Relaxed surfaces of Ti9O2N4 (P-3c1)

Miller indices refer to the conventional cell with roughly a = 5.2 Å, c = 14.5 Å. A slab's termination, or an adsorbate's site, needn't be the most stable one. Unless it was free, the lattice is the bulk crystal's, which may come from another functional.

A (10-12) slab with Ti6O4 beyond the crystal's formula (N24O16Ti60), relaxed in r2SCAN:
100
Lattice="5.1696 0 0 0 16.967 0 0 0 27.4544" pbc="T T F"
O 0.203 1.889 7.421
O 2.381 10.372 7.421
Ti 0.822 0.242 8.217
Ti 1.611 2.904 8.168
Ti 1.762 8.725 8.217
Ti 0.973 11.388 8.168
Ti 1.007 5.877 8.263
Ti 1.578 14.361 8.263
N 2.676 6.949 8.607
N 5.079 15.433 8.607
N 2.581 1.241 8.676
O 5.159 4.207 8.653
N 0.004 9.724 8.676
O 2.596 12.691 8.653
Ti 4.319 2.248 9.182
Ti 3.435 10.732 9.182
Ti 3.453 5.149 9.3
Ti 4.362 7.933 9.285
Ti 4.302 13.632 9.3
Ti 3.393 16.416 9.285
Ti 1.671 1.487 10.604
Ti 0.882 4.284 10.62
Ti 1.761 7.072 10.625
Ti 0.914 9.97 10.604
Ti 1.703 12.768 10.62
Ti 0.824 15.556 10.625
N 5.116 2.415 11.106
N 2.639 10.898 11.106
N 2.619 5.233 11.155
O 0.02 8.086 11.155
N 5.136 13.717 11.155
O 2.565 16.57 11.155
Ti 4.285 0.682 11.81
Ti 3.503 3.526 11.821
Ti 4.271 6.323 11.827
Ti 3.469 9.166 11.81
Ti 4.251 12.009 11.821
Ti 3.483 14.806 11.827
O 2.577 1.775 12.492
N 0.01 4.615 12.508
N 2.599 7.449 12.516
O 0.007 10.258 12.492
N 2.574 13.098 12.508
N 5.156 15.932 12.516
Ti 0.803 2.755 13.065
Ti 1.758 5.561 13.058
Ti 0.867 8.393 13.086
Ti 1.781 11.239 13.065
Ti 0.827 14.045 13.058
Ti 1.718 16.876 13.086
Ti 3.412 1.955 14.397
Ti 4.366 4.761 14.39
Ti 3.451 7.607 14.369
Ti 4.343 10.439 14.397
Ti 3.388 13.245 14.39
Ti 4.303 16.091 14.369
N 2.571 0.067 14.939
N 5.159 2.902 14.946
N 0.014 8.551 14.939
N 2.595 11.385 14.946
O 2.592 5.741 14.962
O 5.162 14.225 14.962
Ti 0.898 1.194 15.627
Ti 1.667 3.991 15.633
Ti 0.884 6.834 15.644
Ti 1.686 9.677 15.627
Ti 0.918 12.474 15.633
Ti 1.701 15.318 15.644
N 2.551 2.283 16.299
N 0.054 5.102 16.349
O 2.605 7.914 16.3
N 0.034 10.767 16.299
N 2.531 13.585 16.349
O 5.15 16.397 16.3
Ti 3.408 0.444 16.829
Ti 4.287 3.232 16.834
Ti 3.498 6.03 16.85
Ti 4.346 8.928 16.829
Ti 3.467 11.716 16.834
Ti 4.256 14.513 16.85
Ti 1.717 2.368 18.155
Ti 1.777 8.067 18.17
Ti 0.868 10.851 18.155
Ti 0.808 16.55 18.17
Ti 0.85 5.268 18.273
Ti 1.735 13.752 18.273
N 2.494 0.567 18.847
O 0.011 3.309 18.802
N 2.588 6.276 18.778
N 0.091 9.05 18.847
O 2.574 11.793 18.802
N 5.166 14.759 18.778
Ti 4.163 1.639 19.191
Ti 4.347 7.275 19.237
Ti 3.592 10.123 19.191
Ti 3.407 15.758 19.237
Ti 3.558 4.612 19.286
Ti 4.196 13.095 19.286
O 4.966 5.627 20.033
O 2.788 14.111 20.033

A (10-12) slab with Ti15O6 beyond the crystal's formula (N20O16Ti60), relaxed in r2SCAN:
96
Lattice="5.1696 0 0 0 16.967 0 0 0 27.4544" pbc="T T F"
O 0.426 1.86 7.437
O 2.159 10.343 7.437
Ti 0.709 0.135 8.173
Ti 1.064 5.825 8.239
Ti 1.876 8.618 8.173
Ti 1.52 14.309 8.239
Ti 1.705 2.968 8.28
Ti 0.88 11.451 8.28
N 2.744 6.867 8.609
N 5.011 15.351 8.609
O 0.044 4.192 8.681
O 2.541 12.675 8.681
Ti 4.468 2.22 9.178
Ti 3.286 10.704 9.178
Ti 3.484 5.1 9.32
Ti 4.406 7.875 9.305
Ti 4.271 13.583 9.32
Ti 3.348 16.359 9.305
Ti 1.654 1.464 10.593
Ti 0.888 4.303 10.646
Ti 1.785 7.064 10.61
Ti 0.93 9.947 10.593
Ti 1.697 12.787 10.646
Ti 0.8 15.547 10.61
N 5.117 2.417 11.116
N 2.637 10.901 11.116
N 2.627 5.23 11.167
O 0.046 8.072 11.161
N 5.127 13.714 11.167
O 2.539 16.555 11.161
Ti 4.26 0.678 11.787
Ti 3.511 3.521 11.826
Ti 4.28 6.323 11.847
Ti 3.495 9.162 11.787
Ti 4.243 12.004 11.826
Ti 3.475 14.807 11.847
O 2.582 1.771 12.474
N 0.012 4.618 12.525
N 2.609 7.454 12.514
O 0.002 10.255 12.474
N 2.573 13.101 12.525
N 5.146 15.937 12.514
Ti 0.807 2.752 13.061
Ti 1.762 5.567 13.062
Ti 0.882 8.392 13.082
Ti 1.778 11.236 13.061
Ti 0.823 14.05 13.062
Ti 1.703 16.875 13.082
Ti 3.408 1.95 14.393
Ti 4.362 4.764 14.394
Ti 3.467 7.608 14.372
Ti 4.347 10.433 14.393
Ti 3.392 13.248 14.394
Ti 4.288 16.092 14.372
N 2.561 0.063 14.94
N 5.158 2.899 14.93
N 0.024 8.546 14.94
N 2.596 11.382 14.93
O 2.587 5.745 14.981
O 5.167 14.229 14.981
Ti 0.89 1.193 15.608
Ti 1.658 3.996 15.629
Ti 1.695 9.677 15.608
Ti 0.927 12.479 15.629
Ti 0.91 6.838 15.668
Ti 1.675 15.322 15.668
N 2.542 2.286 16.287
N 0.052 5.099 16.338
O 2.63 7.928 16.294
N 0.042 10.77 16.287
N 2.532 13.582 16.338
O 5.124 16.412 16.294
Ti 3.385 0.453 16.844
Ti 4.282 3.213 16.809
Ti 4.369 8.936 16.844
Ti 3.473 11.697 16.809
Ti 3.515 6.053 16.861
Ti 4.239 14.536 16.861
Ti 1.686 2.417 18.135
Ti 1.822 8.125 18.149
Ti 0.899 10.9 18.135
Ti 0.763 16.608 18.149
Ti 0.702 5.296 18.276
Ti 1.883 13.78 18.276
N 2.426 0.649 18.845
O 5.126 3.325 18.773
N 0.159 9.132 18.845
O 2.629 11.808 18.773
Ti 4.105 1.691 19.215
Ti 3.465 4.549 19.174
Ti 3.649 10.175 19.215
Ti 4.29 13.032 19.174
Ti 4.461 7.382 19.281
Ti 3.294 15.865 19.281
O 4.744 5.656 20.017
O 3.011 14.14 20.017

A (10-12) slab with N2Ti24O8 beyond the crystal's formula (N18O16Ti60), relaxed in r2SCAN:
94
Lattice="5.1696 0 0 0 16.967 0 0 0 27.4544" pbc="T T F"
O 2.473 10.327 7.445
O 0.336 1.765 7.49
Ti 1.046 11.348 8.137
Ti 1.622 2.922 8.247
Ti 0.941 5.845 8.207
Ti 1.674 14.3 8.173
Ti 0.529 0.073 8.319
Ti 1.903 8.713 8.313
O 0.012 4.182 8.674
N 0.096 9.697 8.67
O 2.639 12.647 8.662
Ti 4.424 2.268 9.212
Ti 3.493 10.727 9.215
Ti 3.11 16.366 9.202
Ti 3.416 5.119 9.299
Ti 4.527 7.906 9.268
Ti 4.354 13.631 9.279
Ti 1.641 1.462 10.592
Ti 0.865 4.307 10.639
Ti 0.929 9.967 10.614
Ti 1.721 12.753 10.609
Ti 0.858 15.532 10.65
Ti 1.729 7.067 10.663
N 5.109 2.432 11.125
N 2.647 10.9 11.117
N 5.151 13.703 11.145
N 2.604 5.236 11.164
O 0.011 8.086 11.176
O 2.575 16.555 11.153
Ti 4.267 0.673 11.757
Ti 3.497 3.538 11.831
Ti 4.252 6.322 11.835
Ti 3.474 9.164 11.803
Ti 4.263 12.006 11.827
Ti 3.495 14.791 11.809
O 2.583 1.772 12.467
N 5.166 4.623 12.528
N 2.605 7.452 12.533
O 0.011 10.255 12.507
N 2.584 13.096 12.507
N 5.142 15.932 12.501
Ti 0.838 14.041 13.048
Ti 0.806 2.754 13.052
Ti 1.746 5.564 13.069
Ti 0.866 8.386 13.104
Ti 1.778 11.241 13.07
Ti 1.711 16.868 13.069
Ti 3.424 1.952 14.386
Ti 4.364 4.762 14.402
Ti 3.458 7.615 14.385
Ti 4.332 10.442 14.406
Ti 3.391 13.242 14.385
Ti 4.303 16.097 14.351
N 2.565 0.065 14.922
N 0.004 2.894 14.926
N 2.586 11.387 14.947
O 5.159 14.228 14.948
O 2.587 5.744 14.988
N 0.028 8.551 14.954
Ti 0.918 1.194 15.62
Ti 1.673 3.979 15.624
Ti 1.675 9.692 15.645
Ti 0.906 12.477 15.627
Ti 0.902 6.843 15.697
Ti 1.696 15.319 15.651
N 2.566 2.28 16.291
N 0.061 5.084 16.33
O 2.595 7.928 16.301
N 0.018 10.781 16.309
N 2.522 13.583 16.338
O 5.159 16.397 16.279
Ti 3.441 0.449 16.791
Ti 4.304 3.209 16.815
Ti 4.312 8.951 16.804
Ti 3.448 11.731 16.845
Ti 4.241 14.516 16.84
Ti 3.528 6.055 16.863
Ti 1.753 2.397 18.155
Ti 0.745 5.248 18.242
Ti 0.816 10.852 18.176
Ti 1.676 13.756 18.239
Ti 0.643 16.577 18.186
Ti 2.06 8.118 18.253
O 5.158 3.335 18.781
O 2.53 11.837 18.792
N 5.074 14.786 18.784
Ti 4.64 7.443 19.136
Ti 3.266 15.77 19.141
Ti 4.228 1.671 19.247
Ti 3.548 4.594 19.207
Ti 3.495 10.184 19.282
Ti 4.124 13.136 19.317
O 4.834 5.752 19.965
O 2.696 14.156 20.01
